Relaxed structures from a DFT study of these cases:
- an O vacancy with added H near the interface of SiO2 on 4H-SiC(11-20)
- an O vacancy near the interface of SiO2 on 4H-SiC(11-20)

They can include metastable forms and reference structures, such as a clean host or a free molecule. Learned potentials proposed many of the starting structures, and made any amorphous part.

A periodic cell (C80H5O56Si106, net moment 1 μB), relaxed in r2SCAN:
247
Lattice="10.6618 0 0 0 10.0772 0 0.455 0.5969 26.1351" pbc="T T T"
C 8.104 2.116 0.516
Si 2.804 0.159 0.621
C 2.82 2.082 0.583
C 6.416 9.521 0.606
Si 8.117 0.214 0.709
Si 4.572 5.189 0.717
C 4.551 7.079 0.655
C 10.049 7.224 0.737
Si 6.343 7.625 0.659
Si 1.015 2.635 0.761
Si 6.329 2.726 0.764
C 0.932 4.532 0.777
C 6.338 4.598 0.811
Si 9.921 5.354 0.783
C 1.087 9.516 0.758
Si 1.176 7.67 0.887
Si 9.018 2.73 2.135
Si 0.123 0.172 2.225
Si 5.446 0.15 2.159
Si 3.694 2.67 2.185
C 3.683 4.553 2.237
C 7.267 7.109 2.22
Si 3.718 7.713 2.25
Si 9.044 7.772 2.233
C 3.673 9.617 2.195
C 9.01 9.659 2.226
C 5.46 2.039 2.252
C 0.116 2.056 2.255
C 9.025 4.622 2.265
Si 1.909 5.162 2.288
Si 7.247 5.224 2.307
C 1.981 7.032 2.371
Si 2.798 0.166 3.75
C 2.792 2.058 3.74
C 8.131 2.087 3.719
C 6.354 9.615 3.724
Si 8.125 0.194 3.759
Si 1.009 2.679 3.794
Si 6.348 2.681 3.782
C 1.014 4.56 3.818
C 6.346 4.571 3.811
Si 4.575 5.198 3.783
Si 9.907 5.211 3.807
C 4.608 7.098 3.776
C 9.912 7.114 3.784
Si 1.033 7.718 3.825
Si 6.376 7.731 3.767
C 1.024 9.608 3.765
Si 0.13 0.165 5.313
Si 5.461 0.164 5.288
C 0.126 2.056 5.326
C 5.46 2.057 5.314
Si 3.681 2.68 5.297
Si 9.014 2.691 5.294
C 3.684 4.571 5.318
C 9.015 4.578 5.332
Si 1.909 5.199 5.342
Si 7.238 5.205 5.338
C 7.248 7.102 5.313
Si 3.695 7.72 5.313
Si 9.02 7.731 5.32
C 3.684 9.61 5.295
C 9.01 9.622 5.301
C 1.917 7.096 5.351
Si 2.795 0.163 6.843
Si 8.123 0.168 6.845
C 2.792 2.057 6.84
C 8.123 2.062 6.839
C 4.579 7.096 6.849
C 6.346 9.611 6.836
Si 1.014 2.682 6.869
Si 6.344 2.682 6.857
C 1.018 4.57 6.875
C 6.348 4.571 6.867
Si 4.574 5.2 6.86
Si 9.905 5.205 6.867
C 9.908 7.102 6.859
Si 1.024 7.722 6.876
Si 6.354 7.722 6.851
C 1.016 9.611 6.856
C 5.454 2.055 8.395
C 10.784 2.06 8.413
Si 3.675 2.679 8.387
Si 9.008 2.685 8.39
C 3.683 4.567 8.395
C 9.015 4.573 8.397
Si 1.908 5.199 8.412
Si 7.238 5.2 8.401
C 1.912 7.097 8.409
C 7.243 7.097 8.391
Si 3.689 7.718 8.387
Si 9.017 7.723 8.396
C 3.679 9.607 8.386
C 9.008 9.612 8.386
Si 5.455 10.239 8.385
Si 10.785 10.243 8.399
C 2.78 2.051 9.923
C 8.116 2.057 9.931
Si 6.34 2.682 9.937
C 6.351 4.568 9.935
Si 4.576 5.194 9.934
Si 9.908 5.201 9.933
C 4.582 7.089 9.915
C 9.912 7.097 9.933
Si 1.022 7.722 9.944
Si 6.358 7.718 9.93
C 1.005 9.614 9.943
C 6.339 9.607 9.93
Si 2.784 10.235 9.929
Si 8.117 10.24 9.927
Si 1.008 2.685 9.962
C 1.019 4.57 9.951
Si 3.69 7.705 11.442
C 5.431 2.05 11.475
C 10.775 2.075 11.533
Si 3.659 2.672 11.459
Si 8.999 2.685 11.469
C 3.676 4.554 11.465
C 9.023 4.571 11.464
Si 1.91 5.201 11.489
Si 7.243 5.193 11.474
C 1.915 7.096 11.477
C 7.27 7.093 11.465
Si 9.039 7.726 11.474
C 3.666 9.594 11.471
C 9.001 9.614 11.465
Si 5.432 10.238 11.468
Si 10.777 10.253 11.488
C 4.633 7.031 12.921
C 2.749 2.033 12.975
C 8.071 2.033 12.999
Si 6.323 2.686 13.004
C 6.347 4.553 12.995
Si 4.581 5.158 12.997
Si 9.923 5.223 12.986
C 9.933 7.105 13.024
Si 1.056 7.736 13.028
Si 6.372 7.712 12.982
C 0.991 9.616 13.031
C 6.3 9.611 13.008
Si 2.763 10.23 13.012
Si 8.075 10.211 12.996
Si 1.014 2.723 13.097
C 1.061 4.617 13.065
Si 8.949 2.74 14.435
Si 3.843 7.675 14.418
C 5.363 2.041 14.538
Si 3.55 2.634 14.512
C 9.008 4.601 14.497
C 3.717 9.521 14.505
C 8.966 9.531 14.485
Si 10.674 10.199 14.529
C 10.676 2.02 14.612
C 3.702 4.509 14.601
Si 7.145 5.23 14.595
Si 1.969 5.316 14.615
C 7.221 7.123 14.564
C 2.059 7.204 14.554
Si 8.991 7.669 14.551
Si 5.44 10.22 14.585
H 8.478 9.915 15.388
H 2.887 2.133 15.732
O 5.716 2.825 15.842
Si 5.17 4.638 15.805
O 4.745 7.264 15.781
O 3.045 9.483 15.827
O 0.939 5.04 15.851
Si 9.991 5.299 15.923
O 9.688 6.911 15.878
O 0.542 9.463 15.89
O 6.184 9.491 15.872
O 8.373 2.352 15.98
O 10.933 2.405 16.032
H 6.689 2.71 16.044
Si 6.286 7.848 16
Si 1.77 8.408 15.971
Si 9.632 2.806 16.971
O 9.555 4.422 17.239
O 4.705 4.785 17.352
O 6.948 7.468 17.442
O 1.674 7.6 17.355
O 9.576 2.055 18.361
Si 4.678 4.35 18.906
Si 1.763 7.812 18.947
Si 7.21 8.116 18.924
O 8.643 8.888 18.967
O 3.976 2.923 19.125
O 3.326 8.125 19.212
O 5.913 9.052 19.156
O 6.212 4.261 19.387
O 0.657 8.922 19.359
O 3.872 0.448 19.548
O 3.863 5.405 19.802
O 1.469 6.472 19.813
Si 4.456 9.077 19.849
Si 9.345 2.112 19.958
Si 9.866 9.213 20.007
Si 3.372 1.827 20.136
O 7.263 7.071 20.144
O 1.767 1.977 20.186
O 7.807 2.42 20.301
O 9.756 0.664 20.487
O 10.249 3.225 20.694
Si 6.934 3.699 20.724
Si 2.571 5.709 20.733
Si 1.077 2.978 21.259
O 1.89 4.372 21.31
O 7.81 4.884 21.355
O 9.738 8.398 21.386
O 4.612 8.696 21.412
Si 7.229 6.364 21.601
O 3.785 1.889 21.695
O 5.857 3.327 21.841
O 3.084 6.61 21.98
O 5.704 6.399 22.149
Si 4.448 7.399 22.371
Si 5.015 2.24 22.663
O 1.068 2.331 22.753
O 8.145 7.011 22.759
Si 9.01 8.37 22.823
O 5.9 0.938 22.965
O 7.998 9.589 23.116
Si 7.188 0.667 23.911
O 8.074 2.029 23.923
O 4.418 7.903 23.901
O 4.496 2.869 24.042
O 10.043 3.757 24.021
O 10.158 8.3 23.963
Si 0.87 3.141 24.143
O 2.222 4.047 24.338
O 7.597 4.562 24.43
Si 8.649 3.303 24.741
Si 3.63 3.67 25.125
Si 3.966 8.352 25.377
Si 10.309 8.986 25.411
O 6.474 10.465 25.368
O 4.326 5.092 25.526
Si 7.773 5.793 25.504
O 7.455 7.418 25.465
O 0.974 9.96 25.531
O 3.873 9.991 25.48
O 9.152 10.116 25.523
O 0.769 2.456 25.614
H 6.014 2.884 25.734
O 9.384 5.643 25.675
O 2.477 7.744 25.7
H 1.913 5.529 26.043

A periodic cell (C80H5O56Si106, charge +3), relaxed in r2SCAN:
247
Lattice="10.6618 0 0 0 10.0772 0 0.455 0.5969 26.1351" pbc="T T T"
C 8.091 2.128 0.513
Si 2.803 0.186 0.604
C 2.811 2.1 0.575
Si 6.331 7.629 0.65
C 6.405 9.53 0.592
Si 8.114 0.233 0.702
Si 1.004 2.645 0.74
Si 6.315 2.737 0.746
Si 4.557 5.203 0.699
C 4.538 7.092 0.652
C 10.036 7.232 0.739
C 1.073 9.533 0.743
C 0.918 4.543 0.772
C 6.323 4.608 0.801
Si 9.904 5.359 0.769
Si 1.16 7.663 0.886
Si 9.003 2.735 2.12
Si 0.109 0.18 2.236
Si 5.44 0.165 2.151
C 0.108 2.062 2.248
C 5.449 2.051 2.248
Si 3.681 2.682 2.169
C 3.672 4.566 2.233
C 7.258 7.116 2.22
Si 3.714 7.723 2.239
Si 9.031 7.777 2.233
C 3.661 9.627 2.187
C 9.001 9.667 2.227
C 9.014 4.627 2.262
Si 1.893 5.17 2.276
Si 7.229 5.23 2.292
C 1.975 7.045 2.374
Si 2.799 0.177 3.748
C 2.785 2.067 3.737
C 8.123 2.093 3.717
C 6.345 9.621 3.718
Si 8.117 0.203 3.761
Si 1.002 2.686 3.782
Si 6.336 2.689 3.771
C 1.005 4.567 3.816
C 6.337 4.577 3.81
Si 4.561 5.207 3.772
Si 9.895 5.218 3.798
C 4.599 7.105 3.774
C 9.905 7.118 3.782
Si 1.028 7.723 3.829
Si 6.368 7.736 3.765
C 1.02 9.614 3.762
Si 0.126 0.173 5.315
Si 5.457 0.17 5.289
C 0.12 2.06 5.324
C 5.455 2.06 5.314
Si 3.674 2.688 5.287
Si 9.006 2.697 5.285
C 3.679 4.575 5.318
C 9.008 4.581 5.333
Si 1.902 5.206 5.335
Si 7.23 5.212 5.329
C 7.243 7.106 5.316
Si 3.693 7.726 5.311
Si 9.015 7.735 5.321
C 3.682 9.614 5.295
C 9.006 9.625 5.299
C 1.915 7.1 5.353
Si 2.794 0.167 6.843
Si 8.122 0.172 6.848
C 2.789 2.06 6.838
C 8.12 2.064 6.84
Si 6.343 2.688 6.849
C 6.347 9.613 6.837
Si 1.011 2.688 6.86
C 1.015 4.574 6.876
C 6.345 4.574 6.87
Si 4.568 5.207 6.851
Si 9.902 5.21 6.861
C 4.578 7.1 6.85
C 9.906 7.105 6.859
Si 1.023 7.726 6.875
Si 6.353 7.726 6.855
C 1.015 9.614 6.853
C 5.453 2.057 8.395
C 10.783 2.061 8.41
Si 3.674 2.684 8.377
Si 9.01 2.688 8.383
C 3.682 4.571 8.395
C 9.013 4.573 8.401
Si 1.906 5.206 8.406
Si 7.24 5.207 8.396
C 1.913 7.1 8.41
C 7.245 7.099 8.404
Si 3.689 7.722 8.385
Si 9.02 7.726 8.396
C 3.68 9.61 8.386
C 9.01 9.614 8.388
Si 5.455 10.241 8.386
Si 10.787 10.247 8.397
C 2.779 2.053 9.916
C 8.116 2.057 9.932
Si 6.343 2.683 9.927
C 6.351 4.572 9.943
Si 4.573 5.201 9.925
Si 9.909 5.204 9.928
C 4.586 7.094 9.919
C 9.914 7.098 9.934
Si 1.028 7.726 9.941
Si 6.358 7.723 9.938
C 1.008 9.616 9.942
C 6.344 9.608 9.935
Si 2.785 10.239 9.926
Si 8.121 10.241 9.926
Si 1.006 2.688 9.952
C 1.018 4.572 9.953
Si 3.656 2.677 11.443
Si 3.698 7.713 11.441
C 5.432 2.047 11.472
C 10.772 2.075 11.527
Si 9.001 2.682 11.466
C 3.676 4.558 11.461
C 9.023 4.568 11.473
Si 1.909 5.205 11.487
Si 7.255 5.199 11.468
C 1.927 7.099 11.476
C 7.275 7.098 11.506
Si 9.049 7.732 11.466
C 3.672 9.601 11.475
C 9.004 9.615 11.467
Si 5.435 10.235 11.466
Si 10.781 10.255 11.484
C 4.65 7.034 12.94
C 2.744 2.044 12.955
C 8.072 2.031 13.011
Si 6.322 2.671 12.988
C 6.343 4.546 12.997
Si 4.57 5.153 12.988
Si 9.92 5.21 12.996
C 9.953 7.095 13.003
Si 1.076 7.745 13.019
Si 6.359 7.744 12.992
C 0.993 9.618 13.024
C 6.306 9.617 13.032
Si 2.757 10.242 13.005
Si 8.087 10.217 12.998
Si 1.011 2.723 13.081
C 1.063 4.619 13.075
Si 3.822 7.692 14.411
Si 3.566 2.639 14.479
Si 8.961 2.706 14.473
C 8.983 4.588 14.519
C 2.056 7.221 14.549
Si 9.095 7.697 14.512
C 3.714 9.544 14.506
C 8.976 9.534 14.483
Si 10.695 10.214 14.531
C 10.713 2.03 14.604
C 5.376 2.077 14.581
C 3.735 4.529 14.592
Si 7.157 5.165 14.568
Si 1.984 5.337 14.619
C 7.243 7.093 14.649
Si 5.444 10.254 14.6
H 8.498 9.899 15.401
H 2.919 2.123 15.702
H 7.695 7.018 15.671
O 5.692 2.816 15.77
O 0.951 5.05 15.84
O 4.692 7.267 15.79
O 3.05 9.504 15.817
Si 5.188 4.43 15.858
Si 10.006 5.277 15.947
O 9.693 6.903 15.862
O 0.542 9.463 15.885
O 6.155 9.526 15.905
O 8.456 2.293 15.989
O 0.335 2.426 16.002
Si 1.775 8.421 15.995
Si 6.129 7.925 16.133
Si 9.684 2.767 16.98
O 9.58 4.396 17.242
O 4.73 4.754 17.357
O 1.681 7.599 17.356
O 6.902 7.476 17.472
O 9.681 2.023 18.367
Si 4.684 4.338 18.933
Si 1.762 7.808 18.964
Si 7.2 8.13 18.988
O 8.641 8.87 18.965
O 4.001 2.904 19.131
O 3.33 8.114 19.204
O 5.897 9.062 19.153
O 0.651 8.921 19.349
O 6.218 4.302 19.403
O 3.843 10.512 19.561
O 3.84 5.398 19.79
O 1.458 6.469 19.818
Si 4.441 9.073 19.865
Si 9.362 2.101 19.955
Si 9.866 9.205 20.015
Si 3.364 1.823 20.142
O 1.76 1.987 20.177
O 7.817 2.43 20.232
O 7.244 7.077 20.186
O 9.736 0.649 20.504
O 10.24 3.219 20.71
Si 6.953 3.695 20.712
Si 2.558 5.702 20.739
Si 1.073 2.977 21.26
O 1.882 4.37 21.326
O 7.822 4.873 21.372
O 9.729 8.374 21.383
O 4.625 8.675 21.416
Si 7.225 6.342 21.636
O 3.769 1.894 21.702
O 5.882 3.293 21.826
O 3.081 6.603 21.981
O 5.701 6.373 22.185
Si 4.447 7.38 22.374
Si 5.011 2.237 22.652
O 1.063 2.321 22.755
O 8.145 6.996 22.792
Si 9.008 8.357 22.819
O 5.875 0.921 22.973
O 7.999 9.579 23.127
Si 7.175 0.66 23.891
O 8.059 2.022 23.926
O 4.41 7.902 23.904
O 4.504 2.883 24.034
O 10.032 3.765 24.019
O 10.163 8.302 23.962
Si 0.859 3.143 24.128
O 2.205 4.055 24.341
O 7.577 4.563 24.426
Si 8.635 3.307 24.714
Si 3.623 3.685 25.098
Si 3.954 8.364 25.363
Si 10.291 8.978 25.404
O 6.474 10.462 25.369
O 4.309 5.107 25.519
Si 7.759 5.804 25.48
O 7.447 7.431 25.465
O 3.858 10.004 25.475
O 9.162 10.131 25.531
O 0.755 2.458 25.609
O 0.965 9.976 25.557
H 5.999 2.878 25.725
O 9.369 5.657 25.668
O 2.46 7.763 25.702
H 1.896 5.537 26.033

A periodic cell (C80H5O56Si106, net moment 1 μB), relaxed in r2SCAN:
247
Lattice="10.6618 0 0 0 10.0772 0 0.455 0.5969 26.1351" pbc="T T T"
C 8.114 2.114 0.514
Si 2.814 0.153 0.61
C 2.839 2.076 0.576
C 6.428 9.521 0.608
Si 8.13 0.212 0.703
Si 4.581 5.189 0.711
C 4.561 7.078 0.653
C 10.057 7.222 0.732
Si 6.352 7.625 0.652
C 1.093 9.514 0.743
Si 1.034 2.635 0.764
Si 6.341 2.726 0.761
C 0.945 4.531 0.767
C 6.347 4.597 0.805
Si 9.931 5.353 0.773
Si 1.18 7.671 0.881
Si 9.034 2.732 2.128
Si 0.137 0.175 2.214
Si 5.459 0.153 2.155
Si 3.71 2.671 2.177
C 3.696 4.555 2.232
C 7.28 7.111 2.212
Si 3.729 7.716 2.243
Si 9.056 7.774 2.224
C 3.685 9.619 2.186
C 9.025 9.662 2.22
C 5.474 2.041 2.251
C 0.133 2.059 2.257
C 9.039 4.623 2.258
Si 1.923 5.166 2.278
Si 7.261 5.227 2.296
C 1.993 7.037 2.364
Si 2.813 0.172 3.74
C 2.808 2.064 3.733
C 8.148 2.094 3.712
C 6.369 9.621 3.718
Si 8.141 0.2 3.75
Si 1.026 2.686 3.788
Si 6.365 2.688 3.774
C 1.03 4.567 3.809
C 6.363 4.578 3.803
Si 4.591 5.204 3.774
Si 9.923 5.218 3.796
C 4.623 7.104 3.768
C 9.927 7.121 3.775
Si 1.048 7.725 3.816
Si 6.391 7.737 3.757
C 1.04 9.614 3.755
Si 0.148 0.176 5.302
Si 5.479 0.174 5.279
C 0.143 2.066 5.32
C 5.479 2.067 5.308
Si 3.7 2.69 5.286
Si 9.032 2.701 5.284
C 3.702 4.581 5.31
C 9.034 4.588 5.322
Si 1.928 5.21 5.33
Si 7.257 5.216 5.325
C 1.936 7.106 5.341
C 7.267 7.112 5.303
Si 3.714 7.731 5.303
Si 9.038 7.742 5.309
C 3.703 9.62 5.286
C 9.027 9.633 5.293
Si 2.815 0.177 6.832
Si 8.143 0.182 6.835
C 2.812 2.071 6.829
C 8.143 2.076 6.831
Si 6.365 2.696 6.847
Si 4.595 5.215 6.847
C 4.6 7.11 6.838
C 9.929 7.116 6.847
Si 6.375 7.737 6.839
C 1.036 9.625 6.844
C 6.367 9.625 6.827
Si 1.034 2.696 6.857
C 1.04 4.584 6.864
C 6.37 4.586 6.856
Si 9.927 5.219 6.853
Si 1.044 7.737 6.863
C 5.477 2.074 8.386
C 10.807 2.077 8.401
Si 3.699 2.697 8.372
Si 9.031 2.702 8.379
C 3.708 4.586 8.386
C 9.04 4.59 8.383
Si 1.933 5.218 8.397
Si 7.264 5.22 8.386
C 1.935 7.115 8.395
C 7.266 7.116 8.379
Si 3.711 7.736 8.373
Si 9.04 7.741 8.384
C 3.701 9.625 8.374
C 9.03 9.63 8.376
Si 0.146 10.261 8.386
Si 5.478 10.257 8.375
C 2.807 2.073 9.905
C 8.14 2.078 9.92
Si 1.033 2.704 9.946
Si 6.365 2.701 9.929
C 1.048 4.591 9.937
C 6.382 4.59 9.922
Si 4.607 5.217 9.922
Si 9.934 5.222 9.915
C 4.607 7.112 9.9
C 9.937 7.118 9.919
Si 1.047 7.743 9.929
Si 6.382 7.742 9.917
C 1.03 9.636 9.93
C 6.363 9.63 9.919
Si 2.809 10.257 9.917
Si 8.141 10.26 9.916
Si 3.692 2.698 11.435
C 9.052 4.594 11.447
Si 3.72 7.73 11.43
C 5.465 2.078 11.47
C 10.796 2.097 11.511
Si 9.024 2.707 11.459
C 3.722 4.58 11.46
Si 1.956 5.226 11.47
Si 7.274 5.225 11.46
C 1.944 7.121 11.459
C 7.292 7.122 11.453
Si 9.064 7.75 11.461
C 3.694 9.621 11.459
C 9.024 9.637 11.455
Si 5.461 10.264 11.46
Si 10.8 10.275 11.474
C 2.768 2.059 12.929
C 4.661 7.059 12.907
C 8.104 2.062 12.993
Si 6.348 2.706 13.02
C 1.111 4.642 13.036
C 6.389 4.581 12.995
Si 4.617 5.181 13.01
Si 9.984 5.246 12.951
C 9.964 7.128 13.006
Si 6.397 7.748 12.974
Si 1.084 7.765 13.01
C 1.017 9.639 13.011
C 6.318 9.651 13.008
Si 8.099 10.241 12.99
Si 2.785 10.257 12.996
Si 1.044 2.743 13.062
Si 9.006 2.738 14.439
Si 3.864 7.719 14.397
Si 3.597 2.638 14.451
C 9.116 4.607 14.452
Si 7.349 5.254 14.476
C 7.254 7.142 14.545
C 2.084 7.24 14.531
Si 9.024 7.699 14.538
C 3.741 9.565 14.495
C 8.998 9.56 14.471
Si 10.711 10.225 14.514
C 10.749 2.042 14.583
C 5.399 2.119 14.579
C 3.722 4.545 14.592
Si 2.001 5.359 14.587
Si 5.473 10.276 14.608
H 8.511 9.945 15.375
H 2.929 2.132 15.667
O 4.747 7.31 15.747
O 5.657 2.915 15.79
O 0.991 5.076 15.829
O 3.062 9.513 15.814
Si 10.044 5.317 15.909
O 9.713 6.925 15.859
O 0.564 9.481 15.876
O 6.22 9.499 15.857
O 8.486 2.341 15.962
O 0.372 2.441 15.989
Si 6.285 7.853 15.99
Si 1.793 8.429 15.968
Si 4.874 4.374 16.077
H 5.985 5.291 16.334
Si 9.717 2.809 16.939
O 9.619 4.43 17.212
O 1.666 7.617 17.349
O 4.033 4.379 17.466
O 6.889 7.486 17.455
O 9.723 2.068 18.34
Si 7.101 8.145 18.937
Si 4.424 4.128 19.007
Si 1.711 7.756 18.955
O 8.563 8.859 18.979
O 5.788 9.093 19.142
O 3.31 7.908 19.238
O 4.112 2.595 19.34
O 6.003 4.331 19.301
O 0.606 8.888 19.35
O 3.481 10.29 19.735
O 1.342 6.443 19.838
Si 9.272 2.097 19.89
Si 4.349 8.963 19.879
O 7.712 2.462 20.033
O 3.582 5.085 19.971
Si 9.805 9.186 19.995
O 7.106 7.114 20.172
Si 3.251 1.669 20.312
O 1.7 2.1 20.263
O 9.637 0.642 20.447
Si 6.81 3.688 20.562
O 10.084 3.168 20.776
Si 2.361 5.662 20.842
O 7.689 4.852 21.244
Si 0.911 2.991 21.354
O 9.704 8.378 21.382
O 4.615 8.585 21.424
O 1.551 4.459 21.536
Si 7.133 6.324 21.584
O 5.78 3.205 21.692
O 3.686 1.728 21.863
O 2.987 6.592 22.017
O 5.625 6.284 22.186
Si 4.391 7.314 22.396
Si 5.002 2.193 22.661
O 8.088 6.966 22.722
O 0.982 2.252 22.805
Si 8.971 8.32 22.815
O 5.915 0.917 22.978
O 7.985 9.553 23.132
Si 7.203 0.653 23.918
O 8.095 2.014 23.92
O 4.405 7.857 23.912
O 4.575 2.918 24.028
O 10.121 8.254 23.962
O 10.055 3.772 24.055
Si 0.864 3.11 24.171
O 2.24 3.986 24.331
O 7.603 4.554 24.425
Si 8.654 3.296 24.739
Si 3.658 3.658 25.115
Si 3.969 8.34 25.377
Si 10.308 8.969 25.394
O 6.483 10.472 25.377
O 4.322 5.094 25.527
Si 7.776 5.791 25.494
O 7.456 7.416 25.455
O 0.977 9.945 25.514
O 3.881 9.981 25.471
O 9.158 10.108 25.517
O 0.765 2.44 25.645
H 6.027 2.881 25.734
O 9.386 5.653 25.672
O 2.48 7.735 25.702
H 1.927 5.524 26.031

A periodic cell (C80H5O56Si106, net moment 1 μB), relaxed in r2SCAN:
247
Lattice="10.6618 0 0 0 10.0772 0 0.455 0.5969 26.1351" pbc="T T T"
C 8.099 2.123 0.519
Si 2.799 0.169 0.624
C 2.811 2.09 0.588
C 6.415 9.526 0.613
Si 8.114 0.22 0.712
Si 4.567 5.198 0.719
C 4.548 7.087 0.661
C 10.046 7.231 0.736
Si 6.34 7.631 0.665
Si 1.007 2.64 0.758
Si 6.324 2.732 0.764
C 0.925 4.537 0.774
C 6.331 4.604 0.813
Si 9.915 5.36 0.782
C 1.084 9.523 0.76
Si 1.174 7.677 0.883
Si 9.011 2.735 2.134
Si 0.117 0.176 2.224
Si 5.44 0.155 2.159
Si 3.687 2.675 2.183
C 3.676 4.558 2.237
C 7.263 7.112 2.223
Si 9.04 7.776 2.232
C 3.667 9.622 2.196
C 9.006 9.663 2.227
C 5.452 2.043 2.252
C 0.108 2.06 2.252
C 9.018 4.626 2.264
Si 1.902 5.166 2.285
Si 7.24 5.228 2.308
Si 3.711 7.718 2.251
C 1.975 7.037 2.368
Si 2.79 0.169 3.747
C 2.782 2.061 3.735
C 8.121 2.09 3.715
C 6.346 9.617 3.723
Si 8.116 0.196 3.757
Si 1 2.681 3.788
Si 6.339 2.683 3.779
C 1.005 4.563 3.814
C 6.337 4.574 3.811
Si 4.566 5.201 3.782
Si 9.899 5.214 3.804
C 4.601 7.101 3.776
C 9.904 7.116 3.782
Si 1.025 7.72 3.821
Si 6.369 7.734 3.766
C 1.017 9.611 3.763
Si 0.119 0.166 5.307
Si 5.45 0.165 5.284
C 0.113 2.057 5.318
C 5.449 2.058 5.311
Si 3.67 2.681 5.288
Si 9.002 2.691 5.289
C 3.674 4.571 5.315
C 9.004 4.578 5.328
Si 1.899 5.2 5.337
Si 7.228 5.206 5.337
C 1.908 7.096 5.347
C 7.239 7.102 5.312
Si 3.686 7.721 5.309
Si 9.01 7.732 5.316
C 3.675 9.61 5.291
C 8.999 9.623 5.298
Si 2.782 0.161 6.835
Si 8.111 0.167 6.84
C 2.778 2.056 6.825
C 8.109 2.061 6.832
C 4.568 7.095 6.844
Si 6.342 7.722 6.847
C 1.004 9.61 6.849
C 6.335 9.61 6.832
Si 1 2.68 6.858
Si 6.332 2.681 6.853
C 1.005 4.569 6.868
C 6.336 4.57 6.868
Si 4.561 5.2 6.856
Si 9.892 5.204 6.861
C 9.897 7.101 6.854
Si 1.012 7.721 6.869
C 5.439 2.054 8.389
C 10.767 2.056 8.399
Si 3.661 2.676 8.367
Si 8.992 2.681 8.382
C 3.67 4.565 8.391
C 9 4.569 8.39
Si 1.894 5.197 8.404
Si 7.225 5.199 8.403
C 1.899 7.094 8.401
C 7.229 7.095 8.387
Si 3.675 7.714 8.38
Si 9.004 7.721 8.39
C 3.665 9.602 8.376
C 8.994 9.609 8.381
Si 5.441 10.236 8.379
Si 10.771 10.24 8.39
C 2.764 2.045 9.889
C 8.095 2.052 9.919
Si 0.989 2.677 9.945
Si 6.321 2.674 9.936
C 1.004 4.564 9.941
C 6.335 4.564 9.944
Si 4.561 5.19 9.934
Si 9.889 5.197 9.925
C 4.568 7.083 9.906
C 9.897 7.092 9.926
Si 1.008 7.717 9.935
Si 6.342 7.715 9.924
C 0.99 9.609 9.933
C 6.323 9.604 9.923
Si 2.77 10.229 9.916
Si 8.1 10.235 9.92
Si 3.646 2.667 11.414
Si 3.68 7.691 11.437
C 5.42 2.05 11.476
C 10.74 2.064 11.505
Si 8.969 2.677 11.461
C 3.674 4.547 11.471
C 8.997 4.564 11.454
Si 1.905 5.193 11.476
Si 7.22 5.193 11.486
C 1.903 7.088 11.463
C 7.249 7.091 11.459
Si 9.021 7.72 11.466
C 3.655 9.581 11.455
C 8.979 9.607 11.458
Si 5.419 10.234 11.464
Si 10.754 10.243 11.476
C 2.699 2.002 12.864
C 4.619 7.015 12.916
C 8.05 2.031 12.997
Si 6.291 2.673 13.041
C 1.037 4.603 13.03
Si 4.561 5.137 13.045
Si 9.919 5.213 12.96
C 9.921 7.096 13.01
Si 1.043 7.727 13.014
Si 6.352 7.716 12.978
C 0.97 9.601 13.013
C 6.276 9.616 13.009
Si 2.738 10.204 12.983
Si 8.055 10.21 12.994
Si 0.985 2.706 13.052
C 6.339 4.55 13.053
Si 3.497 2.538 14.389
Si 8.952 2.712 14.438
Si 3.835 7.662 14.416
C 9.038 4.585 14.464
Si 7.272 5.244 14.546
C 7.22 7.124 14.535
C 2.045 7.188 14.533
Si 8.984 7.674 14.54
C 3.699 9.511 14.487
C 8.958 9.533 14.474
Si 10.67 10.193 14.519
C 10.697 2.011 14.588
C 5.321 2.062 14.587
C 3.611 4.462 14.594
Si 1.923 5.305 14.577
Si 5.425 10.224 14.61
H 8.468 9.915 15.378
H 2.773 1.949 15.539
O 4.744 7.244 15.749
O 5.579 2.837 15.814
O 0.926 5.039 15.833
O 3.032 9.459 15.812
H 6.725 4.853 15.851
Si 9.982 5.29 15.915
O 9.67 6.901 15.864
O 0.531 9.44 15.874
O 6.172 9.46 15.866
O 8.421 2.314 15.957
O 0.306 2.41 16
Si 6.271 7.812 15.995
Si 1.758 8.385 15.962
Si 4.353 3.921 16.247
Si 9.644 2.783 16.942
O 9.556 4.404 17.218
O 6.954 7.455 17.434
O 1.669 7.585 17.352
O 4.801 4.875 17.479
O 9.614 2.05 18.347
Si 1.766 7.83 18.942
Si 7.219 8.094 18.919
Si 4.738 4.432 19.04
O 8.646 8.88 18.964
O 4.047 2.997 19.244
O 3.32 8.186 19.191
O 5.924 9.028 19.164
O 0.654 8.936 19.34
O 6.267 4.356 19.503
O 3.94 0.498 19.563
O 1.488 6.507 19.84
Si 4.468 9.099 19.848
Si 9.369 2.121 19.938
O 3.897 5.485 19.907
Si 9.867 9.22 19.998
O 7.293 7.054 20.149
Si 3.415 1.854 20.18
O 1.808 2.004 20.193
O 7.84 2.444 20.31
O 9.763 0.671 20.48
O 10.275 3.237 20.67
Si 6.987 3.713 20.796
Si 2.567 5.753 20.791
Si 1.094 2.997 21.257
O 1.891 4.4 21.335
O 9.752 8.406 21.381
O 4.6 8.708 21.411
O 7.852 4.893 21.453
Si 7.242 6.375 21.619
O 3.787 1.889 21.749
O 5.895 3.307 21.887
O 3.065 6.649 22.048
O 5.708 6.419 22.154
Si 4.455 7.421 22.386
Si 5.031 2.232 22.698
O 1.063 2.342 22.749
O 8.143 7.046 22.776
Si 9.027 8.389 22.817
O 5.9 0.918 22.988
O 8.026 9.616 23.113
Si 7.199 0.669 23.921
O 8.069 2.041 23.93
O 4.451 7.932 23.914
O 10.041 3.768 24.025
O 10.172 8.313 23.961
O 4.513 2.867 24.073
Si 0.868 3.147 24.14
O 2.225 4.047 24.337
O 7.591 4.57 24.437
Si 8.647 3.314 24.744
Si 3.628 3.676 25.133
Si 3.971 8.367 25.382
Si 10.309 8.994 25.41
O 6.479 10.465 25.375
O 4.318 5.102 25.53
Si 7.766 5.803 25.506
O 7.451 7.427 25.471
O 0.973 9.968 25.533
O 3.873 10.005 25.486
O 9.15 10.123 25.526
O 0.765 2.461 25.612
H 6.012 2.887 25.736
O 9.378 5.652 25.676
O 2.48 7.756 25.698
H 1.906 5.534 26.04
